Relaxed structures from a DFT study of these cases:
- iodoethane adsorbed on amorphous HfO2 with 6.7 OH per nm²
- the reaction O-H* + EtI → O-C2H5* + HI (EtI = iodoethane) on amorphous HfO2 with 6.7 OH per nm²
- the reaction EtI → I* + C2H5* (EtI = iodoethane) on amorphous HfO2 with 6.7 OH per nm²

They can include metastable forms and reference structures, such as a clean host or a free molecule. Learned potentials proposed many of the starting structures, and made any amorphous part.

A slab (C2H19Hf28IO63), relaxed in r2SCAN+rVV10 with the first 49 atoms held:
113
Lattice="11.0452 0 0 -0.3012 10.8186 0 0 0 32.5" pbc="T T F"
H 3.936 6.808 6
O 4.146 7.474 6.655
H 0.503 1.544 7.021
H 2.618 3.776 7.005
O 1.034 0.885 7.479
O 1.971 3.436 7.627
H 6.892 8.544 7.691
O 1.544 9.102 7.87
O 9.528 8.735 8.066
Hf 3.057 7.979 8.209
H 4.377 10.627 8.22
O 2.018 6.307 8.3
O 4.565 9.685 8.312
O 6.901 8.256 8.61
Hf -0.088 9.996 8.558
O 10.165 4.413 8.75
Hf 2.333 1.742 8.914
O 4.261 1.958 8.916
Hf 1.026 4.792 8.981
H 6.879 6.044 8.958
O 9.872 0.572 9.287
O 6.962 5.309 9.578
O 7.57 2.533 9.751
Hf 8.725 8.243 9.782
O 1.72 0.124 9.932
Hf 5.617 9.168 10.042
O 1.548 3.061 10.13
Hf 8.717 4.309 10.109
O 3.958 7.954 10.117
Hf 5.618 2.347 10.356
O 9.403 6.454 10.39
O 10.53 9.066 10.431
O 5.564 0.263 10.567
Hf 8.797 1.012 10.78
O 7.66 9.826 10.836
O 0.983 5.385 10.872
O 5.046 4.194 10.951
O 6.887 7.56 10.973
O 9.74 2.813 11.216
Hf 6.206 5.764 11.69
O 1.466 8.172 11.661
Hf 0.732 10.249 11.7
Hf -0.152 6.857 11.828
Hf 0.517 3.438 11.92
O 7.726 4.499 11.956
O 4.279 2.08 12.061
O 6.846 1.814 12.203
Hf 3.387 7.977 12.179
O 5.192 9.052 12.168
O 9.989 0.163 12.229
O 0.999 1.489 12.349
O 4.177 6.121 12.339
O 2.786 10.17 12.546
Hf 5.202 0.307 12.647
O 10.296 5.045 12.6
Hf 4.03 3.972 12.799
O 9.4 8.102 12.83
Hf 7.38 8.719 12.773
O 2.073 3.956 13.161
O 6.775 6.881 13.448
Hf 7.482 3.135 13.583
O 5.797 4.323 13.591
O 6.708 10.456 13.573
O 0.445 9.897 13.727
O 0.408 6.855 13.923
Hf 10.772 1.058 13.973
O 8.844 1.726 14.176
O -0.071 3.152 14.199
O 3.015 8.122 14.258
O 4.403 0.157 14.499
Hf 10.272 5.129 14.588
Hf 2.244 10.095 14.735
O 8.295 4.745 14.752
H 5.762 4.997 14.806
Hf 10.16 8.595 14.766
O 7.898 8.69 14.946
O 6.505 1.906 15.009
O 3.883 2.886 15.01
O 3.237 5.275 15.042
O 1.548 1.231 15.069
Hf 1.858 3.307 15.125
Hf 7.92 0.243 15.264
Hf 7.511 6.628 15.305
O 9.604 10.498 15.328
Hf 1.917 6.821 15.382
O 9.522 6.812 15.649
O 0.794 5.02 15.829
O 5.858 5.452 15.751
O 0.978 8.623 15.872
Hf 4.859 1.419 16.002
O 6.01 10.695 16.604
O 3.076 10.758 16.686
Hf 4.222 4.785 16.757
H 5.66 9.815 16.77
O 2.539 3.489 17.178
O 2.968 6.492 17.209
O 6.935 7.21 17.317
H 2.731 0.062 17.388
O 5.215 2.981 17.432
I 8.764 2.062 17.648
H 6.166 2.999 17.658
H 1.835 3.864 17.721
H 8.204 8.774 17.682
H 6.234 6.613 17.802
H 3.093 6.975 18.029
H 9.389 6.663 18.311
C 7.703 7.996 18.261
O 5.174 5.711 18.378
H 6.996 8.484 18.935
H 5.632 5.104 18.968
C 8.696 7.137 19.007
H 8.19 6.359 19.582
H 9.269 7.755 19.7

A slab (C2H18Hf28O63), relaxed in r2SCAN+rVV10 with the first 49 atoms held:
111
Lattice="11.0452 0 0 -0.3012 10.8186 0 0 0 32.5" pbc="T T F"
H 3.936 6.808 6
O 4.146 7.474 6.655
H 0.503 1.544 7.021
H 2.618 3.776 7.006
O 1.034 0.885 7.479
O 1.971 3.436 7.627
H 6.892 8.544 7.691
O 1.544 9.102 7.87
O 9.528 8.735 8.066
Hf 3.057 7.979 8.209
H 4.377 10.627 8.22
O 2.018 6.307 8.3
O 4.565 9.685 8.312
O 6.901 8.256 8.61
Hf -0.088 9.996 8.558
O 10.165 4.413 8.75
Hf 2.333 1.742 8.914
O 4.261 1.958 8.916
Hf 1.026 4.792 8.981
H 6.879 6.044 8.958
O 9.872 0.572 9.287
O 6.962 5.309 9.578
O 7.57 2.533 9.751
Hf 8.725 8.243 9.782
O 1.72 0.124 9.932
Hf 5.617 9.168 10.042
O 1.548 3.061 10.13
Hf 8.717 4.309 10.109
O 3.958 7.954 10.117
Hf 5.618 2.347 10.356
O 9.403 6.454 10.39
O 10.53 9.066 10.431
O 5.564 0.263 10.567
Hf 8.797 1.012 10.78
O 7.66 9.826 10.836
O 0.983 5.385 10.872
O 5.046 4.194 10.951
O 6.887 7.56 10.973
O 9.74 2.813 11.216
Hf 6.206 5.764 11.69
O 1.466 8.172 11.661
Hf 0.732 10.249 11.7
Hf -0.152 6.857 11.828
Hf 0.517 3.438 11.92
O 7.726 4.499 11.956
O 4.279 2.08 12.061
O 6.846 1.814 12.203
Hf 3.387 7.977 12.179
O 5.192 9.052 12.168
O 9.956 0.163 12.263
O 0.979 1.477 12.338
O 4.174 6.113 12.329
O 2.796 10.178 12.55
Hf 5.154 0.301 12.635
O 10.298 5.038 12.595
Hf 7.385 8.698 12.743
Hf 4.027 4.005 12.768
O 9.407 8.091 12.79
O 2.089 3.869 13.159
O 6.735 6.885 13.466
O 6.69 10.459 13.487
Hf 7.482 3.125 13.61
O 5.774 4.243 13.611
O 0.45 9.903 13.728
O 0.39 6.871 13.92
Hf 10.79 1.062 13.99
O -0.071 3.154 14.229
O 3.017 8.109 14.241
O 8.861 1.724 14.261
O 4.433 0.151 14.531
Hf 10.225 5.153 14.581
O 8.282 4.698 14.802
Hf 10.158 8.595 14.753
O 7.944 8.764 14.832
Hf 2.249 10.085 14.76
H 5.806 4.861 14.928
O 3.202 5.201 15.01
Hf 7.914 0.128 15.14
O 1.572 1.224 15.069
O 6.564 1.865 15.092
Hf 1.862 3.327 15.161
O 3.9 2.857 15.299
Hf 7.418 6.695 15.371
Hf 1.931 6.8 15.376
O 9.63 10.519 15.394
O 9.457 6.838 15.621
O 0.747 5.048 15.821
O 5.888 5.306 15.847
O 0.995 8.62 15.86
Hf 4.931 1.327 16.088
O 3.117 10.68 16.709
O 6.247 10.701 16.71
Hf 4.19 4.666 16.799
O 6.611 7.662 16.932
H 6.15 9.771 16.991
O 2.353 3.582 17.245
O 2.96 6.452 17.172
H 5.987 7.16 17.477
H 2.515 10.738 17.456
O 5.058 2.811 17.603
H 1.682 4.152 17.638
H 3.164 6.919 17.985
H 5.595 2.873 18.396
O 4.958 5.507 18.466
H 6.932 4.92 18.628
C 6.062 5.163 19.261
H 6.716 7.181 19.647
H 5.835 4.264 19.86
C 6.428 6.291 20.209
H 7.266 6.003 20.847
H 5.576 6.539 20.844

A slab (C2H18Hf28O63), relaxed in r2SCAN+rVV10 with the first 49 atoms held:
111
Lattice="11.0452 0 0 -0.3012 10.8186 0 0 0 32.5" pbc="T T F"
H 3.936 6.808 6
O 4.146 7.474 6.655
H 0.503 1.544 7.021
H 2.618 3.776 7.006
O 1.034 0.885 7.479
O 1.971 3.436 7.627
H 6.892 8.544 7.691
O 1.544 9.102 7.87
O 9.528 8.735 8.066
Hf 3.057 7.979 8.209
H 4.377 10.627 8.22
O 2.018 6.307 8.3
O 4.565 9.685 8.312
O 6.901 8.256 8.61
Hf -0.088 9.996 8.558
O 10.165 4.413 8.75
Hf 2.333 1.742 8.914
O 4.261 1.958 8.916
Hf 1.026 4.792 8.981
H 6.879 6.044 8.958
O 9.872 0.572 9.287
O 6.962 5.309 9.578
O 7.57 2.533 9.751
Hf 8.725 8.243 9.782
O 1.72 0.124 9.932
Hf 5.617 9.168 10.042
O 1.548 3.061 10.13
Hf 8.717 4.309 10.109
O 3.958 7.954 10.117
Hf 5.618 2.347 10.356
O 9.403 6.454 10.39
O 10.53 9.066 10.431
O 5.564 0.263 10.567
Hf 8.797 1.012 10.78
O 7.66 9.826 10.836
O 0.983 5.385 10.872
O 5.046 4.194 10.951
O 6.887 7.56 10.973
O 9.74 2.813 11.216
Hf 6.206 5.764 11.69
O 1.466 8.172 11.661
Hf 0.732 10.249 11.7
Hf -0.152 6.857 11.828
Hf 0.517 3.438 11.92
O 7.726 4.499 11.956
O 4.279 2.08 12.061
O 6.846 1.814 12.203
Hf 3.387 7.977 12.179
O 5.192 9.052 12.168
O 9.955 0.163 12.264
O 0.977 1.477 12.338
O 4.174 6.113 12.328
O 2.797 10.177 12.547
Hf 5.152 0.3 12.634
O 10.299 5.037 12.597
Hf 7.386 8.701 12.742
Hf 4.024 4.008 12.764
O 9.408 8.09 12.789
O 2.09 3.861 13.16
O 6.737 6.885 13.465
O 6.689 10.46 13.487
Hf 7.48 3.125 13.612
O 5.77 4.24 13.61
O 0.451 9.903 13.729
O 0.39 6.87 13.92
Hf 10.791 1.063 13.992
O -0.071 3.155 14.236
O 3.019 8.107 14.239
O 8.861 1.726 14.26
O 4.43 0.151 14.531
Hf 10.224 5.152 14.584
O 8.279 4.699 14.803
Hf 10.16 8.593 14.753
O 7.946 8.766 14.828
Hf 2.248 10.082 14.761
H 5.79 4.877 14.918
O 3.2 5.188 15.009
Hf 7.916 0.128 15.139
O 1.576 1.224 15.07
O 6.566 1.864 15.098
Hf 1.864 3.329 15.167
O 3.903 2.854 15.325
Hf 7.413 6.699 15.37
Hf 1.938 6.795 15.374
O 9.632 10.519 15.394
O 9.453 6.839 15.622
O 0.746 5.052 15.824
O 5.876 5.317 15.838
O 0.997 8.615 15.86
Hf 4.935 1.312 16.093
O 3.117 10.667 16.71
O 6.249 10.687 16.705
Hf 4.2 4.647 16.808
O 6.59 7.697 16.91
H 6.158 9.749 16.97
O 2.986 6.453 17.161
O 2.347 3.59 17.254
H 5.995 7.19 17.481
H 2.516 10.721 17.458
O 5.046 2.782 17.62
H 1.679 4.17 17.637
H 3.167 6.914 17.983
H 7.373 4.27 18.086
H 5.536 2.825 18.444
O 4.959 5.45 18.493
H 7.656 5.946 18.58
C 7.313 4.968 18.926
C 5.892 5.063 19.464
H 7.995 4.629 19.709
H 5.598 4.098 19.915
H 5.866 5.785 20.291

A slab (C2H19Hf28IO63), relaxed in r2SCAN+rVV10 with the first 49 atoms held:
113
Lattice="11.0452 0 0 -0.3012 10.8186 0 0 0 32.5" pbc="T T F"
H 3.936 6.808 6
O 4.147 7.473 6.655
H 0.503 1.544 7.021
H 2.618 3.776 7.005
O 1.034 0.885 7.479
O 1.971 3.436 7.627
H 6.892 8.544 7.691
O 1.544 9.102 7.869
O 9.528 8.735 8.066
Hf 3.057 7.979 8.209
H 4.377 10.627 8.22
O 2.018 6.307 8.3
O 4.565 9.685 8.312
O 6.901 8.257 8.61
Hf -0.088 9.996 8.559
O 10.165 4.413 8.75
Hf 2.333 1.742 8.914
O 4.261 1.958 8.916
Hf 1.026 4.792 8.981
H 6.879 6.044 8.958
O 9.872 0.572 9.287
O 6.962 5.309 9.578
O 7.571 2.533 9.751
Hf 8.725 8.243 9.782
O 1.72 0.124 9.932
Hf 5.617 9.168 10.042
O 1.548 3.061 10.13
Hf 8.717 4.309 10.109
O 3.958 7.954 10.117
Hf 5.618 2.347 10.356
O 9.403 6.454 10.389
O 10.53 9.066 10.431
O 5.564 0.263 10.567
Hf 8.797 1.012 10.78
O 7.66 9.826 10.836
O 0.983 5.385 10.872
O 5.046 4.194 10.951
O 6.887 7.56 10.973
O 9.74 2.813 11.216
Hf 6.206 5.764 11.69
O 1.466 8.172 11.661
Hf 0.733 10.249 11.7
Hf -0.152 6.857 11.828
Hf 0.517 3.438 11.92
O 7.726 4.499 11.956
O 4.279 2.079 12.061
O 6.846 1.814 12.203
Hf 3.387 7.977 12.179
O 5.192 9.052 12.168
O 9.983 0.156 12.239
O 0.994 1.482 12.34
O 4.173 6.113 12.333
O 2.8 10.175 12.548
Hf 5.16 0.298 12.636
O 10.29 5.039 12.589
Hf 4.028 3.996 12.773
O 9.403 8.093 12.794
Hf 7.378 8.705 12.756
O 2.087 3.897 13.168
O 6.734 6.888 13.471
O 6.686 10.461 13.522
Hf 7.48 3.126 13.603
O 5.774 4.255 13.614
O 0.456 9.899 13.726
O 0.391 6.865 13.911
Hf 10.788 1.061 13.974
O 8.853 1.707 14.188
O -0.074 3.152 14.206
O 3.017 8.112 14.242
O 4.424 0.161 14.525
Hf 10.225 5.14 14.573
Hf 10.155 8.591 14.746
O 8.281 4.692 14.819
Hf 2.249 10.086 14.756
H 5.79 4.874 14.939
O 7.941 8.757 14.852
O 3.203 5.215 15.046
O 1.562 1.223 15.075
O 6.578 1.891 15.118
Hf 7.927 0.158 15.176
Hf 1.854 3.315 15.161
O 3.892 2.861 15.259
Hf 7.431 6.692 15.375
Hf 1.921 6.802 15.36
O 9.639 10.512 15.37
O 9.468 6.83 15.612
O 0.741 5.046 15.818
O 5.879 5.31 15.863
O 0.991 8.614 15.863
Hf 4.924 1.333 16.079
O 3.101 10.691 16.708
O 6.185 10.676 16.678
Hf 4.175 4.677 16.814
O 6.689 7.61 16.999
H 6.086 9.75 16.962
O 2.346 3.579 17.243
H 7.593 3.822 17.197
O 2.956 6.485 17.181
H 2.475 10.796 17.431
O 5.009 2.794 17.59
H 1.644 4.12 17.624
H 6.149 7.055 17.576
I 9.492 2.036 17.667
H 9.63 5.268 17.712
H 2.991 7.032 17.966
C 8.172 3.712 18.11
H 5.333 2.942 18.481
C 8.943 4.947 18.496
O 4.972 5.274 18.572
H 8.229 5.761 18.666
H 7.542 3.344 18.915
H 4.707 5.933 19.212
H 9.513 4.797 19.413
